Relaxed surfaces of YNi7O12 (Im-3)

Miller indices refer to the conventional cell with roughly a = 7.2 Å. A slab's termination, or an adsorbate's site, needn't be the most stable one. Unless it was free, the lattice is the bulk crystal's, which may come from another functional.

A (110) slab with N added as an adsorbate (1 N, 28 Ni, 48 O and 4 Y atoms, net moment 24.1 μB), relaxed in r2SCAN with the first 42 atoms held:
81
Lattice="6.1904 0 0 -2.0635 11.6728 0 0 0 25.4089" pbc="T T F"
O 4.688 4.891 6.467
O 0.257 2.607 6.633
O -0.692 8.158 6.873
O 3.46 2.499 7.118
O 2.596 6.196 7.181
O 0.454 0.221 7.345
Ni 5.144 1.457 7.318
Ni 3.141 4.312 7.319
Ni 0.982 7.293 7.27
Ni -1.191 9.926 7.315
Ni 1.882 1.472 7.356
Ni 0.027 4.264 7.378
Ni 4.403 6.533 7.465
O 3.877 0.174 8.002
O -0.061 5.962 8.193
Ni 1.714 10.048 8.156
O 1.554 4.036 8.35
O 3.478 9.829 8.396
O 1.475 8.288 8.848
O -0.026 10.282 8.837
O 5.615 2.264 9.053
O 4.011 4.562 9.065
O 1.868 1.369 9.246
O 3.972 7.198 9.185
Y 0 0 9.898
Ni 3.095 0 9.898
Ni 1.032 2.918 9.898
Ni 4.127 2.918 9.898
Ni -1.032 5.836 9.898
Y 2.063 5.836 9.898
Ni 0 8.755 9.898
Ni 3.095 8.755 9.898
O 0.072 4.428 10.572
O 2.135 10.264 10.572
O 4.199 1.288 10.78
O 2.614 3.529 10.78
O 0.072 7.124 10.78
O -1.513 9.366 10.78
O 0.55 1.918 11.454
O 4.055 5.716 11.454
O 2.614 7.754 11.454
O -0.072 11.552 11.454
O 1.525 5.458 12.324
Ni 2.062 1.464 12.385
Ni 5.189 1.473 12.432
Ni 0.023 4.352 12.433
Ni 3.104 4.407 12.446
Ni 1.059 7.302 12.444
Ni 4.119 7.276 12.429
Ni -1.039 10.247 12.44
O 3.571 11.291 12.417
O 4.68 3.311 12.508
O 0.528 9.158 12.536
Ni 2.026 10.25 12.469
O 3.586 0.967 13.288
O 2.107 3.041 13.351
O -0.538 6.89 13.405
O 4.209 8.86 13.402
O 3.624 5.368 14.088
O -0.059 1.663 14.169
O 1.953 7.562 14.215
O -0.541 11.09 14.186
O -0.092 4.241 14.318
O 1.819 10.144 14.426
Y -0.058 8.763 14.749
Ni 3.099 0.112 14.937
Y 4.041 2.826 14.859
Ni -0.905 5.819 14.916
Ni 3.109 8.87 14.938
Ni 1.113 2.947 14.962
Ni 4.072 11.67 14.999
Ni 2.085 5.876 15.059
O 2.275 1.622 15.638
O 2.246 4.161 15.737
O 4.595 0.65 15.785
O 0.485 6.438 15.833
O 4.095 7.289 15.844
O 4.186 9.997 15.806
N 3.182 6.644 16.407
O 0.267 2.914 16.699
O 5.311 3.442 16.815

A (110) slab with N added as an adsorbate (1 N, 28 Ni, 48 O and 4 Y atoms, net moment 23 μB), relaxed in r2SCAN with the first 42 atoms held:
81
Lattice="6.1904 0 0 -2.0635 11.6728 0 0 0 25.4089" pbc="T T F"
O 5.282 3.348 6.07
O 0.248 2.858 6.205
O 4.571 0.604 7.119
O 0.471 6.441 7.11
O 4.177 9.956 7.097
O 2.196 4.152 7.186
O 2.244 1.58 7.295
O 4.312 7.426 7.288
Ni 1.07 2.926 7.946
Ni 2.006 5.82 7.95
Ni 4.046 11.616 7.914
Ni 3.104 0.054 7.996
Y 4.007 2.823 8.048
Ni -1.007 5.894 7.981
Ni 3.153 8.758 7.972
Y -0.135 8.664 8.075
O 1.918 10.117 8.535
O -0.128 4.292 8.579
O 1.942 7.521 8.716
O -0.552 11.031 8.739
O -0.089 1.632 8.75
O 3.594 5.324 8.813
O 2.089 3.036 9.547
O 3.583 0.986 9.592
O -0.534 6.851 9.577
O 4.196 8.883 9.579
O 4.677 3.307 10.396
O 0.55 9.144 10.396
Ni 2.063 1.459 10.484
Ni 5.159 1.459 10.484
Ni 0 4.377 10.484
Ni 3.095 4.377 10.484
Ni 1.032 7.295 10.484
Ni 4.127 7.295 10.484
Ni -1.032 10.214 10.484
Ni 2.063 10.214 10.484
O 1.513 5.447 10.572
O 3.576 11.283 10.572
O 0.55 1.918 11.454
O 4.055 5.716 11.454
O 2.614 7.754 11.454
O -0.072 11.552 11.454
O 2.594 3.459 12.123
O -1.468 9.317 12.136
O 4.2 1.264 12.154
O 0.14 7.087 12.232
O 2.216 10.318 12.341
O 0.08 4.415 12.352
Y 0.091 0 13.017
Ni 3.12 0.031 12.988
Ni 1.018 2.902 13.042
Ni 4.128 2.88 12.984
Ni 5.154 5.822 12.997
Ni 3.131 8.746 13.039
Ni 0.056 8.758 12.995
Y 2.042 5.851 13.162
O 1.915 1.386 13.684
O 3.945 7.139 13.701
O 4.024 4.52 13.829
O 0.052 10.402 13.805
O 5.612 2.169 13.857
O 1.504 8.252 14.049
O 3.469 9.922 14.522
O 1.515 3.998 14.553
O -0.064 6.073 14.757
Ni 1.621 10.078 14.983
O 3.765 0.237 15.145
Ni 4.297 6.4 15.392
Ni 0.21 7.932 15.434
Ni 2.06 1.329 15.581
Ni 3.132 4.22 15.574
Ni 0.032 4.32 15.582
O 2.579 5.981 15.566
O 0.529 0.187 15.654
Ni 5.153 1.492 15.658
Ni -1.445 9.945 15.841
O 3.495 2.473 15.914
N 0.305 9.575 16.069
O 0.23 2.702 16.27
O -1.382 8.045 16.261
O 4.658 4.869 16.446

A (110) slab with N added as an adsorbate (1 N, 28 Ni, 48 O and 4 Y atoms, net moment 20.9 μB), relaxed in r2SCAN with the first 42 atoms held:
81
Lattice="6.1904 0 0 -2.0635 11.6728 0 0 0 25.4089" pbc="T T F"
O 5.282 3.348 6.07
O 0.248 2.858 6.205
O 4.571 0.604 7.119
O 0.471 6.441 7.11
O 4.177 9.956 7.097
O 2.196 4.152 7.186
O 2.244 1.58 7.295
O 4.312 7.426 7.288
Ni 1.07 2.926 7.946
Ni 2.006 5.82 7.95
Ni 4.046 11.616 7.914
Ni 3.104 0.054 7.996
Y 4.007 2.823 8.048
Ni -1.007 5.894 7.981
Ni 3.153 8.758 7.972
Y -0.135 8.664 8.075
O 1.918 10.117 8.535
O -0.128 4.292 8.579
O 1.942 7.521 8.716
O -0.552 11.031 8.739
O -0.089 1.632 8.75
O 3.594 5.324 8.813
O 2.089 3.036 9.547
O 3.583 0.986 9.592
O -0.534 6.851 9.577
O 4.196 8.883 9.579
O 4.677 3.307 10.396
O 0.55 9.144 10.396
Ni 2.063 1.459 10.484
Ni 5.159 1.459 10.484
Ni 0 4.377 10.484
Ni 3.095 4.377 10.484
Ni 1.032 7.295 10.484
Ni 4.127 7.295 10.484
Ni -1.032 10.214 10.484
Ni 2.063 10.214 10.484
O 1.513 5.447 10.572
O 3.576 11.283 10.572
O 0.55 1.918 11.454
O 4.055 5.716 11.454
O 2.614 7.754 11.454
O -0.072 11.552 11.454
O 4.154 1.3 12.109
O 2.573 3.485 12.143
O -1.435 9.339 12.21
O 0.162 7.133 12.296
O 0.115 4.463 12.353
O 2.17 10.317 12.355
Y 2.144 5.73 12.85
Y 6.087 0.048 12.98
Ni 3.027 0.07 13.031
Ni 4.114 2.916 12.969
Ni -1.01 5.841 13.042
Ni 1.007 2.93 13.053
Ni 3.171 8.706 13.058
Ni 0.011 8.752 13.122
O 1.806 1.362 13.739
O 5.606 2.259 13.813
O 4.023 4.53 13.839
O 3.923 7.081 13.853
O 1.507 8.344 14.153
O 0.013 10.318 14.153
O 1.559 4.115 14.588
O 3.573 9.813 14.584
O 4.08 0.199 14.661
Ni 1.796 10.093 14.737
O -0.061 6.08 14.879
Ni 4.405 6.378 15.508
Ni 1.336 7.142 15.529
Ni 1.78 1.611 15.633
Ni 5.095 1.58 15.566
Ni 3.153 4.277 15.629
Ni 0.084 4.363 15.608
O 0.37 0.395 15.75
Ni -1.169 10.316 15.675
O 3.428 2.49 15.822
O 2.701 6.106 16.047
O 0.24 2.743 16.294
O 4.73 4.868 16.484
N -1.081 9.297 17.023
O 4.582 8.358 17.477

A (110) slab (28 Ni, 48 O and 4 Y atoms, net moment 23.9 μB), relaxed in r2SCAN with the first 42 atoms held:
80
Lattice="6.1904 0 0 -2.0635 11.6728 0 0 0 25.4089" pbc="T T F"
O 5.282 3.348 6.07
O 0.248 2.858 6.205
O 4.571 0.604 7.119
O 0.471 6.441 7.11
O 4.177 9.956 7.097
O 2.196 4.152 7.186
O 2.244 1.58 7.295
O 4.312 7.426 7.288
Ni 1.07 2.926 7.946
Ni 2.006 5.82 7.95
Ni 4.046 11.616 7.914
Ni 3.104 0.054 7.996
Y 4.007 2.823 8.048
Ni -1.007 5.894 7.981
Ni 3.153 8.758 7.972
Y -0.135 8.664 8.075
O 1.918 10.117 8.535
O -0.128 4.292 8.579
O 1.942 7.521 8.716
O -0.552 11.031 8.739
O -0.089 1.632 8.75
O 3.594 5.324 8.813
O 2.089 3.036 9.547
O 3.583 0.986 9.592
O -0.534 6.851 9.577
O 4.196 8.883 9.579
O 4.677 3.307 10.396
O 0.55 9.144 10.396
Ni 2.063 1.459 10.484
Ni 5.159 1.459 10.484
Ni 0 4.377 10.484
Ni 3.095 4.377 10.484
Ni 1.032 7.295 10.484
Ni 4.127 7.295 10.484
Ni -1.032 10.214 10.484
Ni 2.063 10.214 10.484
O 1.513 5.447 10.572
O 3.576 11.283 10.572
O 0.55 1.918 11.454
O 4.055 5.716 11.454
O 2.614 7.754 11.454
O -0.072 11.552 11.454
O 4.167 1.285 12.143
O 2.574 3.488 12.143
O -1.45 9.337 12.195
O 0.103 4.448 12.346
O 0.159 7.115 12.267
O 2.196 10.304 12.353
Y 2.12 5.763 12.926
Y 6.163 0.038 12.991
Ni 3.042 0.065 13.046
Ni 1.004 2.931 13.047
Ni 4.108 2.909 12.989
Ni -1.022 5.834 13.01
Ni 3.147 8.722 13.024
Ni 0.008 8.734 13.092
O 1.825 1.391 13.707
O 3.94 7.146 13.735
O 5.604 2.236 13.827
O 4.007 4.557 13.819
O 1.509 8.327 14.104
O 0.005 10.297 14.097
O 3.513 9.832 14.516
O 1.553 4.09 14.58
Ni 1.748 10.074 14.737
O -0.083 5.971 14.768
O 3.898 0.198 14.866
Ni 4.406 6.554 15.479
O 0.468 0.238 15.64
Ni 1.864 1.507 15.585
Ni 5.139 1.504 15.584
Ni 0.061 4.317 15.59
Ni 3.152 4.352 15.591
Ni 1.007 7.299 15.638
Ni -1.168 9.96 15.604
O 3.436 2.531 15.774
O 2.615 6.231 15.823
O -0.669 8.185 16.037
O 0.273 2.676 16.272
O 4.699 4.907 16.471

A (110) slab with C added as an adsorbate (1 C, 28 Ni, 48 O and 4 Y atoms, net moment 11.4 μB), relaxed in RPBE with the first 54 atoms held:
81
Lattice="6.2964 0 0 -2.0988 11.8726 0 0 0 25.582" pbc="T T F"
O 0.559 10.895 6.528
O 2.3 8.621 6.64
O 3.499 2.385 6.846
O -0.801 8.478 7.033
O 0.471 0.418 7.055
O 2.584 6.182 7.199
Ni 2.319 0.877 7.343
Ni 5.177 1.468 7.281
Ni 2.992 4.195 7.322
Ni 1.026 7.426 7.343
Ni 3.972 7.446 7.343
Ni -1.017 10.311 7.342
Ni 2.103 10.303 7.401
O -0.255 6.124 8.016
Ni -0.351 4.301 8.173
O 4.141 0.129 8.256
O 1.448 4.086 8.432
O 3.657 10.078 8.399
O 5.699 2.517 8.86
O 4.176 4.518 8.862
O 1.496 8.208 9.113
O -0.112 10.561 9.13
O 1.886 1.316 9.22
O 3.957 7.287 9.244
Y 0 0 9.965
Ni 3.148 0 9.965
Ni 1.049 2.968 9.965
Ni 4.198 2.968 9.965
Ni -1.049 5.936 9.965
Y 2.099 5.936 9.965
Ni 0 8.904 9.965
Ni 3.148 8.904 9.965
O 0.097 4.521 10.665
O 2.196 10.457 10.665
O 4.294 1.313 10.842
O 2.67 3.611 10.842
O 0.097 7.25 10.842
O -1.528 9.547 10.842
O 0.571 1.922 11.541
O 4.101 5.834 11.541
O 2.67 7.858 11.541
O -0.097 11.77 11.541
O 1.528 5.533 12.417
O 3.627 11.469 12.417
Ni 2.099 1.484 12.536
Ni 5.247 1.484 12.536
Ni 0 4.452 12.536
Ni 3.148 4.452 12.536
Ni 1.049 7.42 12.536
Ni 4.198 7.42 12.536
Ni -1.049 10.389 12.536
Ni 2.099 10.389 12.536
O 4.768 3.372 12.655
O 0.571 9.308 12.655
O 3.634 1.044 13.457
O 2.173 3.082 13.453
O -0.565 6.954 13.453
O 4.307 8.996 13.476
O -0.186 1.642 14.432
O 3.584 5.213 14.422
O 1.909 7.576 14.399
O -0.602 11.15 14.422
O -0.232 4.284 14.524
O 1.913 10.242 14.475
Y 4.032 2.859 14.938
Y -0.143 8.786 14.99
Ni 3.185 8.864 15.04
Ni 3.126 0.025 15.069
Ni 1.062 2.924 15.089
Ni 5.213 5.954 15.081
Ni 1.939 5.822 15.242
Ni 4.048 11.754 15.245
O 2.3 1.615 15.787
O 4.387 7.554 15.776
O 4.611 0.526 16.009
O 2.049 4.158 16.004
O 0.408 6.469 16
O 4.147 10.091 16.007
O 0.869 9.47 17.488
C 1.479 9.828 18.43
O 2.07 10.173 19.376
